Relaxed structures: amorphous La50Hf36Bi14 oxide

A learned potential made each cell by melting and quenching, and DFT then relaxed it at 0 K.

A cell of the glass, with its volume free (Bi5Hf14La19O64), relaxed in r2SCAN+rVV10:
102
Lattice="11.5862 0 0 0 11.5862 0 0 0 11.5862" pbc="T T T"
O 6.61 4.123 0.235
O 11.257 6.424 0.249
La 5.799 6.517 0.171
O 5.29 1.647 0.452
Bi 8.685 4.581 0.57
O 3.625 9.96 0.603
O 2.216 1.015 0.703
O 7.139 8.403 0.74
O 4.119 4.287 0.843
O 11.363 11.267 0.924
La 6.014 10.901 0.995
O 9.627 1.991 1.294
O 2.389 6.515 1.251
O 8.687 11.069 1.545
Hf 2.025 10.834 1.613
O 1.145 9.005 1.663
Hf 5.661 3.074 1.762
O 10.012 8.607 1.899
La 0.372 2.123 2.128
O 8.518 6.109 2.063
O 1.401 4.307 2.442
La 0.176 7.007 2.381
O 7.564 3.648 2.539
Hf 3.353 5.223 2.503
O 4.996 6.541 2.519
Hf 10.404 10.49 2.591
O 6.57 1.272 2.683
Hf 8.49 1.855 2.943
La 7.823 8.24 2.938
Bi 3.928 8.551 3.028
O 5.796 9.587 3.161
O 0.6 11.371 3.177
O 3.163 10.801 3.267
O 4.475 3.64 3.374
O 10.332 3.218 3.637
O 9.661 0.487 3.893
Bi 5.261 0.285 4.316
La 8.532 4.958 4.312
O 9.651 9.523 4.349
O 2.584 5.988 4.364
O 10.637 6.125 4.37
O 0.863 2.111 4.779
La 0.657 4.526 4.893
O 8.383 2.527 4.962
O 7.927 7.231 5.185
O 4.12 8.324 5.174
O 7.054 10.97 5.198
La 1.55 11.094 5.226
O 1.064 8.704 5.33
Hf 10.536 1.929 5.394
La 4.679 4.259 5.629
Hf 9.008 10.963 5.692
O 5.689 1.94 5.814
O 3.63 0.127 5.953
La 10.271 7.832 5.963
O 10.976 0.002 6.106
Hf 2.479 7.455 6.073
O 6.869 4.521 6.195
La 6.184 8.851 6.236
O 10.764 3.488 6.571
Hf 7.433 2.588 6.811
O 0.728 6.444 6.843
O 3.504 5.791 6.946
O 8.855 1.084 7.036
O 8.666 9.628 7.093
O 3.862 2.946 7.422
Hf 4.578 0.998 7.458
O 5.508 10.706 7.714
O 3.055 8.332 7.825
Bi 1.923 3.625 8.028
O 5.846 7.488 8.011
O 9.785 6.801 8.074
O 6.305 1.716 8.345
O 1.014 1.776 8.341
O 8.26 3.662 8.313
La 7.594 5.842 8.311
Hf 0.081 6.433 8.729
Hf 4.066 6.656 8.718
La 10.272 2.623 8.937
La 7.632 11.246 8.873
Bi 11.374 10.286 8.971
O 3.606 0.782 9.244
O 11.469 4.599 9.393
O 5.301 5.237 9.464
La 4.122 10.016 9.521
O 2.081 6.208 9.553
O 11.576 8.222 9.752
O 11.184 0.585 9.997
O 2.65 3.178 9.991
La 5.081 2.954 10.129
O 1.646 10.583 10.097
O 8.581 1.354 10.225
Hf 1.636 1.204 10.316
O 9.5 10.202 10.259
O 6.161 10.559 10.431
O 4.228 7.734 10.459
O 8.067 6.147 10.681
La 1.962 8.152 11.197
O 0.345 2.584 11.32
La 9.385 8.016 11.282
La 1.406 4.646 11.398
Hf 9.727 0.389 11.525

A cell of the glass, with its volume free (Bi5Hf13La19O62), relaxed in r2SCAN+rVV10:
99
Lattice="11.4749 0 0 0 11.4749 0 0 0 11.4749" pbc="T T T"
O 2.827 2.238 0.272
O 0.073 1.151 0.406
O 6.441 8.111 0.359
O 0.32 7.131 0.532
La 9.189 1.883 0.608
La 11.461 10.366 0.758
O 2.806 10.084 0.926
La 7.184 5.159 1.032
O 2.851 4.956 1.155
La 3.997 0.576 1.461
La 4.58 8.213 1.638
O 5.057 3.49 1.662
La 1.062 2.995 1.778
O 5.798 10.518 1.815
O 9.319 11.334 1.832
La 8.261 9.182 1.899
O 8.112 3.345 2.321
O 8.792 6.694 2.277
Hf 10.805 6.953 2.28
O 10.571 8.915 2.371
O 5.56 6.089 2.714
O 10.597 2.355 2.791
O 11.301 4.958 2.811
O 2.267 0.92 2.962
Hf 3.98 4.775 2.98
O 6.464 8.55 3.411
O 2.253 3.741 3.634
Hf 9.633 3.959 3.664
Bi 1.723 10.37 3.741
O 3.741 9.628 3.79
O 4.967 0.916 3.898
O 2.926 6.245 3.944
Hf 5.739 10.512 3.935
La 9.928 0.379 3.963
O 0.235 7.121 4.076
Hf 6.996 6.756 4.226
La 6.785 2.498 4.306
O 7.587 11.27 4.342
O 7.931 4.966 4.395
O 4.734 3.836 4.698
Hf 1.137 5.231 4.676
O 9.139 2.422 4.921
La 3.05 1.987 5.143
O 10.267 9.882 5.09
O 10.644 4.704 5.344
O 1.146 0.405 5.385
O 8.341 7.585 5.517
O 1.605 9.136 5.611
O 5.701 6.302 5.658
La 3.58 7.704 5.749
O 5.705 9.649 5.794
Bi 11.145 8.123 5.891
O 1.64 3.847 6.186
O 1.535 6.415 6.364
La 8.221 9.892 6.417
O 6.774 3.359 6.488
La 10.815 2.658 6.708
Hf 5.157 4.481 6.672
O 3.591 0.116 6.873
La 8.386 5.553 6.898
Bi 1.584 10.846 7.287
O 8.909 0.687 7.431
O 3.985 2.939 7.395
Hf 5.17 10.186 7.639
O 3.848 5.824 7.711
O 5.974 0.651 7.776
O 9.189 3.717 7.937
Hf 1.886 5.131 7.93
O 3.714 8.831 7.874
O 10.029 9.427 7.932
O 0.227 0.922 8.02
O 6.404 5.233 8.216
O 6.837 9.291 8.349
O 0.328 3.948 8.488
Hf 4.271 1.333 8.626
La 7.476 2.302 8.71
O 9.511 6.116 8.967
Bi 10.008 11.442 9.089
O 1.15 6.56 9.243
O 2.563 0.546 9.281
Bi 5.224 6.648 9.324
Hf 10.105 4.339 9.742
La 10.551 8.004 9.71
O 4.804 10.746 9.68
O 10.105 2.246 9.842
O 2.723 4.442 9.892
La 1.093 2.165 9.999
O 5.146 2.426 10.07
La 2.815 9.454 10.108
O 0.584 9.814 10.101
O 7.88 0.697 10.463
La 6.935 10.091 10.522
O 8.493 4.061 10.941
O 5.437 5.269 10.91
Hf 1.735 5.936 11.11
O 3.283 7.325 11.092
O 0.174 4.388 11.204
O 9.265 9.304 11.185
Hf 4.142 3.728 11.282

A cell of the glass, with its volume free (Bi6Hf13La18O62), relaxed in r2SCAN+rVV10:
99
Lattice="11.5218 0 0 0 11.5218 0 0 0 11.5218" pbc="T T T"
Hf 5.514 1.863 0.072
La 9.957 6.614 0.112
La 3.061 10.053 0.174
O 3.817 5.518 0.305
La 5.794 7.25 0.39
La 11.451 2.937 0.546
Hf 9.695 10.51 0.733
O 9.476 4.144 0.9
O 3.848 2.887 0.986
O 6.874 3.227 0.977
O 2.157 7.932 1.053
O 5.21 9.394 1.242
O 10.429 0.87 1.579
O 8.023 7.155 1.713
O 5.642 0.854 1.849
O 8.019 10.751 1.786
O 1.815 11.271 1.799
O 10.976 9.777 2.042
O 11.037 6.339 2.117
O 1.209 3.417 2.382
La 7.529 5.001 2.365
La 3.569 4.822 2.62
O 5.433 6.198 2.628
Hf 6.134 10.542 2.552
La 3.341 1.238 2.666
La 8.516 1.549 2.944
La 0.983 8.179 3.046
Hf 0.205 11.513 3.122
Bi 8.748 8.289 3.471
Bi 11.497 4.947 3.624
O 1.914 5.885 3.718
O 8.815 3.754 3.865
O 6.712 9.035 3.963
O 4.684 10.988 4.056
O 7.305 0.133 4.287
O 1.689 0.885 4.26
O 10.306 0.945 4.264
O 3.666 2.956 4.26
O 2.819 8.498 4.483
O 8.266 6.473 4.643
O 0.347 10.117 4.56
O 6.188 4.339 4.682
O 11.203 6.936 4.806
La 5.753 6.939 5.048
Bi 5.362 2.472 5.412
Hf 8.068 4.522 5.595
La 2.638 10.495 5.554
Hf 6.166 10.511 5.609
O 9.236 8.844 5.713
La 1.568 2.654 5.921
La 2.061 6.872 6.006
La 9.824 11.052 6.001
O 4.159 5.985 6.434
Hf 9.961 7.115 6.383
O 8.009 2.76 6.486
O 5.666 8.754 6.512
O 1.344 4.759 6.591
O 9.647 5.019 6.842
O 4.819 11.466 6.837
O 7.633 10.834 6.927
O 6.968 5.725 6.996
O 4.1 2.987 7.103
O 1.8 0.781 7.274
O 2.454 8.912 7.389
O 0.138 7.316 7.465
O 11.323 2.819 7.679
Hf 9.38 3.075 8.031
O 10.996 10.144 7.968
O 9.205 1.011 8.101
Bi 4.751 4.83 8.089
O 9.01 7.489 8.208
Bi 7.006 0.906 8.393
Hf 0.954 8.978 8.632
Bi 5.121 9.04 8.622
La 3.543 0.969 8.747
La 0.396 5.119 8.661
O 7.666 3.885 8.915
Hf 7.83 6.014 8.864
La 0.017 0.802 9.137
La 8.786 9.604 9.113
O 2.894 5.196 9.233
O 6.471 7.547 9.391
O 6.628 10.514 9.375
O 9.713 5.298 9.628
O 1.768 10.515 9.724
O 4.591 2.908 9.935
O 0.746 7.493 10.023
O 9.922 2.69 10.077
O 1.717 2.31 10.276
O 3.813 8.027 10.411
O 7.241 1.678 10.519
O 10.063 11.175 10.456
Hf 3.006 3.78 10.84
O 4.365 0.336 10.86
Hf 8.209 3.575 10.887
O 7.463 5.593 10.965
Hf 2.367 6.764 11.031
O 1.196 4.93 11.18
O 9.231 8.789 11.253

A cell of the glass, with its volume free (Bi5Hf14La19O64), relaxed in r2SCAN+rVV10:
102
Lattice="11.7487 0 0 0 11.7487 0 0 0 11.7487" pbc="T T T"
Hf 5.463 2.125 0.077
Hf 9.869 7.039 0.219
O 3.48 2.789 0.536
O 6.273 4.07 0.684
O 5.232 6.787 0.748
O 0.85 0.594 0.836
O 4.239 9.4 1.044
O 7.213 10.078 1.042
O 10.056 11.444 0.957
O 7.124 1.316 1.137
O 10.79 5.404 1.118
O 2.035 7.366 1.303
O 10.44 8.484 1.438
O 8.219 6.358 1.533
Hf 1.1 5.349 1.564
O 1.12 3.335 1.804
La 10.888 1.704 2.009
Hf 6.463 5.611 1.979
La 5.373 11.107 2.046
O 9.013 3.177 2.102
O 3.086 5.045 2.222
Hf 3.963 7.782 2.231
O 5.095 2.079 2.335
Hf 3.162 3.004 2.536
La 9.117 10.071 2.687
Hf 7.239 2.408 2.87
La 0.313 8.464 3.219
La 9.763 5.221 3.335
O 7.159 4.433 3.45
O 0.413 6 3.351
O 5.249 6.503 3.363
O 5.165 9.053 3.421
O 8.272 0.697 3.539
O 2.3 1.467 3.601
O 11.255 10.713 3.562
O 2.652 8.184 3.769
O 9.625 7.903 4.07
O 11.008 3.054 4.45
O 3.85 3.575 4.484
O 7.508 10.045 4.459
O 5.129 11.528 4.539
Bi 6.67 8.049 4.585
O 6.602 2.172 4.83
La 0.257 0.663 4.886
Hf 6.991 0.175 5.065
La 2.221 6.047 5.056
La 3.632 9.709 5.344
Bi 3.525 1.462 5.402
Bi 5.629 4.219 5.554
O 0.263 7.601 5.577
O 9.817 5.578 5.745
O 2.055 11.357 5.932
Hf 10.022 7.665 6.007
O 5.502 8.557 6.276
Bi 11.015 3.809 6.417
O 1.669 2.105 6.498
O 4.021 5.477 6.504
O 2.56 8.063 6.555
O 0.998 4.974 6.739
O 10.879 9.482 6.717
O 7.256 11.508 7.009
O 11.215 0.632 7.109
O 5.112 2.769 7.068
O 8.325 8.56 7.098
Hf 0.794 8.471 7.463
Hf 1.375 0.448 7.892
Hf 6.525 9.57 7.86
La 9.6 10.876 7.868
La 3.01 3.644 7.954
O 10.605 7.154 8.036
La 4.029 7.284 8.179
O 1.509 10.17 8.248
O 4.714 10.314 8.244
O 3.218 0.988 8.566
La 5.622 1.185 8.696
Bi 8.49 6.837 8.832
O 1.522 7.337 8.97
O 6.257 7.861 8.958
O 0.968 3.326 9.128
O 3.569 5.409 9.274
La 0.07 5.465 9.346
O 7.235 10.429 9.528
O 0.982 0.351 9.95
O 10.156 10.985 10.015
O 4.729 2.959 10.082
La 3.214 10.683 10.163
O 9.534 5.408 10.285
O 7.209 1.971 10.361
O 3.609 8.294 10.385
O 8.466 7.876 10.681
O 11.494 7.34 10.894
Hf 1.726 7.741 11.046
La 1.321 2.395 11.153
La 6.139 8.625 11.218
La 8.206 11.678 11.243
O 4.963 0.219 11.321
La 4.047 4.972 11.33
O 1.627 5.419 11.306
O 1.29 9.654 11.348
Hf 11.643 11.076 11.383
La 8.73 3.581 11.493
O 10.597 2.367 11.574

A cell of the glass, with its volume free (Bi5Hf14La19O64), relaxed in r2SCAN+rVV10:
102
Lattice="11.6735 0 0 0 11.6735 0 0 0 11.6735" pbc="T T T"
O 7 1.302 0.323
O 4.187 4.878 0.418
O 7.06 4.99 0.508
O 8.696 10.441 0.589
La 1.11 6.94 0.796
Bi 9.125 5.296 0.974
O 5.552 7.625 0.985
O 5.802 10.606 1.049
O 9.58 2.919 1.089
O 11.363 0.788 1.246
O 1.467 4.499 1.172
O 8.756 7.548 1.184
O 0.674 9.457 1.489
La 5.022 1.071 1.667
Hf 5.545 5.744 1.743
Bi 1.472 11.446 1.855
La 8.876 0.784 2.103
La 7.086 8.834 2.185
La 11.552 3.08 2.362
O 2.149 2.136 2.56
O 5.295 3.798 2.721
O 3.957 6.376 2.877
O 9.44 5.132 3.009
O 6.842 1.017 3.16
La 2.991 4.336 3.223
O 0.642 6.825 3.178
O 6.736 6.481 3.302
La 11.108 8.931 3.457
O 3.808 0.077 3.564
O 9.425 10.867 3.86
O 8.889 8.23 4.028
O 10.28 1.879 4.159
O 5.929 9.372 4.319
O 0.544 10.882 4.322
Hf 8.504 6.296 4.409
La 6.301 2.716 4.497
O 0.485 4.102 4.5
Bi 2.302 1.388 4.725
La 4.671 7.173 4.916
O 3.908 2.816 4.985
Hf 0.727 6.084 5.017
Hf 4.584 10.752 5.09
Hf 10.556 0.198 5.226
O 7.927 4.368 5.191
O 2.668 5.741 5.322
O 10.314 6.024 5.454
La 7.915 9.916 5.477
O 0.452 8.069 5.657
O 3.56 9.123 5.724
O 6.099 0.107 5.943
La 10.238 3.624 5.952
O 3.252 0.089 6.243
O 7.41 6.967 6.175
O 0.39 0.769 6.514
O 9.069 0.598 6.606
O 5.085 5.589 6.601
La 1.564 10.125 6.567
O 10.458 10.054 6.605
Hf 6.991 5.063 6.909
O 6.307 3.077 6.952
La 3.765 3.735 7.2
Bi 10.873 7.747 7.399
O 1.541 3.222 7.564
O 9.004 4.941 7.589
O 0.488 5.842 7.557
O 7.791 9.902 7.742
Bi 6.471 1.089 7.852
Hf 0.743 1.473 8.331
O 10.783 2.812 8.275
Hf 9.473 10.981 8.273
O 0.973 8.647 8.382
O 4.582 1.887 8.687
La 6.784 7.973 8.663
O 6.697 5.44 8.916
La 2.698 6.953 8.914
O 2.072 11.665 8.879
Hf 0.377 4.367 8.959
O 4.598 8.131 9.172
O 11.041 0.29 9.29
O 3.663 4.551 9.452
Hf 8.694 5.078 9.474
O 10.051 9.505 9.512
O 8.29 0.309 9.634
O 7.97 3.254 9.901
O 8.691 7.038 9.907
Hf 3.574 0.686 10.045
O 1.244 2.709 10.109
O 5.241 11.272 10.063
O 10.473 4.509 10.227
O 1.416 5.5 10.334
La 5.77 3.717 10.526
La 0.623 9.886 10.454
La 9.823 2.057 10.551
O 7.118 9.137 10.637
O 2.338 8.175 10.889
Hf 7.097 11.172 11.107
Hf 2.584 3.973 11.185
Hf 9.177 8.561 11.152
La 4.448 9.138 11.303
O 3.839 2.234 11.351
O 11.097 7.973 11.36
O 2.771 11.183 11.573

A cell of the glass, with its volume free (Bi5Hf13La19O62), relaxed in r2SCAN+rVV10:
99
Lattice="11.5791 0 0 0 11.5791 0 0 0 11.5791" pbc="T T T"
O 8.677 0.899 0.02
Hf 5.875 9.126 0.01
O 5.977 1.498 0.235
O 6.358 7.188 0.304
O 3.373 6.591 0.397
O 4.306 10.075 0.717
La 7.652 3.063 0.81
Hf 8.721 10.515 0.893
O 9.386 8.576 1.081
O 0.409 0.464 1.225
O 3.31 1.879 1.221
Hf 1.389 2.136 1.289
O 0.778 8.076 1.287
Hf 5.047 5.846 1.352
La 8.441 6.362 1.436
La 1.419 5.74 1.565
O 6.897 9.962 1.663
O 10.688 5.87 2.109
O 9.499 2.974 2.232
O 6.752 4.924 2.239
La 2.754 8.938 2.161
La 5.061 0.457 2.269
O 1.024 3.551 2.63
O 4.91 7.521 2.745
O 9.474 11.19 2.664
O 3.946 5.026 2.837
O 7.085 1.789 2.854
O 2.879 11.059 3.128
La 10.664 7.918 3.191
Hf 8.929 1.377 3.613
O 2.16 6.986 3.551
O 8.447 7.397 3.61
La 0.474 11.472 3.691
O 0.832 9.201 3.79
Bi 10.642 3.939 3.86
La 6.662 8.706 3.951
O 4.513 1.959 4.094
O 10.862 1.785 4.167
La 6.361 3.563 4.351
Hf 4.036 6.466 4.388
Bi 2.794 3.079 4.518
O 5.844 10.929 4.47
O 8.637 3.22 4.874
O 1.794 1.194 5.242
O 3.537 8.616 5.164
O 8.594 0.551 5.43
O 4.68 4.752 5.444
O 11.464 6.85 5.39
O 5.694 7.199 5.445
Hf 1.576 8.084 5.385
La 3.384 11.018 5.425
O 2.584 6.061 5.939
O 0.382 3.906 6.102
O 1.075 10.001 6.095
Hf 6.829 11.503 6.126
O 6.406 2.031 6.494
O 7.199 9.566 6.591
O 3.322 2.868 6.668
Hf 0.648 5.682 6.92
Bi 8.77 6.502 6.955
O 4.994 11.454 7.034
La 8.682 2.525 7.259
Hf 3.79 4.85 7.283
La 5.159 8.472 7.341
O 7.791 4.731 7.403
La 1.1 2.02 7.485
O 1.409 7.657 7.521
Hf 4.742 1.796 7.716
O 3.036 9.909 7.889
O 10.51 5.693 8.12
Hf 0.867 9.638 8.06
O 7.893 0.303 8.268
O 2.018 4.924 8.318
O 4.589 6.373 8.358
O 7.614 7.389 8.519
O 10.637 8.836 8.476
O 4.947 3.675 8.587
O 0.445 11.538 8.645
O 10.616 2.523 8.737
La 8.565 9.632 8.666
O 2.947 1.483 8.819
O 5.25 0.837 9.466
La 6.701 5.212 9.496
O 7.543 2.769 9.717
La 2.675 7.005 9.753
O 4.833 9.007 9.803
Bi 3.386 10.737 9.803
Bi 10.756 4.547 10.045
O 1.598 9.142 10.032
Hf 7.141 0.864 10.136
La 10.954 0.848 10.511
O 0.627 6.127 10.738
O 7.278 10.295 10.673
La 4.113 2.625 10.771
O 9.982 10.351 10.789
O 8.783 5.165 10.949
La 11.116 8.289 10.987
O 1.023 2.857 11.13
O 5.405 4.47 11.433
